Relaxed crystal structures

K2Cd(SeO3)2 (R-3m), relaxed in HSE06:
{"group": "R-3m", "cell": {"a": 5.724, "c": 19.095}, "sites": [["K", "6c", 0, 0, 0.1956], ["Cd", "3a", 0, 0, 0], ["Se", "6c", 0, 0, 0.3756], ["O", "18h", 0.1547, 0.8453, 0.5875]]}

Ba2Cd(BO3)2 (R-3m), relaxed in HSE06:
{"group": "R-3m", "cell": {"a": 5.443, "c": 17.589}, "sites": [["Ba", "6c", 0, 0, 0.2199], ["Cd", "3a", 0, 0, 0], ["B", "6c", 0, 0, 0.4164], ["O", "18h", 0.1465, 0.8535, 0.5828]]}

Tl2Hf(BO3)2 (R-3m), relaxed in HSE06:
{"group": "R-3m", "cell": {"a": 5.268, "c": 21.227}, "sites": [["Tl", "6c", 0, 0, 0.2207], ["Hf", "3a", 0, 0, 0], ["B", "6c", 0, 0, 0.3899], ["O", "18h", 0.1501, 0.8499, 0.609]]}

Tl2Sn(BO3)2 (R-3m), relaxed in HSE06:
{"group": "R-3m", "cell": {"a": 5.173, "c": 22.268}, "sites": [["Tl", "6c", 0, 0, 0.2226], ["Sn", "3a", 0, 0, 0], ["B", "6c", 0, 0, 0.3856], ["O", "18h", 0.1527, 0.8473, 0.6112]]}

Li2Ba2WO6 (R-3m), relaxed in HSE06:
{"group": "R-3m", "cell": {"a": 5.758, "c": 15.36}, "sites": [["Ba", "6c", 0, 0, 0.2318], ["W", "3a", 0, 0, 0], ["Li", "6c", 0, 0, 0.4246], ["O", "18h", 0.1785, 0.8215, 0.5928]]}

Li2Ba2TeO6 (R-3m), relaxed in HSE06:
{"group": "R-3m", "cell": {"a": 5.776, "c": 15.467}, "sites": [["Ba", "6c", 0, 0, 0.2309], ["Te", "3a", 0, 0, 0], ["Li", "6c", 0, 0, 0.4203], ["O", "18h", 0.1791, 0.8209, 0.5926]]}

Ba2Be2SnO6 (R-3m), relaxed in HSE06:
{"group": "R-3m", "cell": {"a": 5.494, "c": 16.603}, "sites": [["Ba", "6c", 0, 0, 0.2215], ["Sn", "3a", 0, 0, 0], ["Be", "6c", 0, 0, 0.4097], ["O", "18h", 0.1619, 0.8381, 0.5905]]}
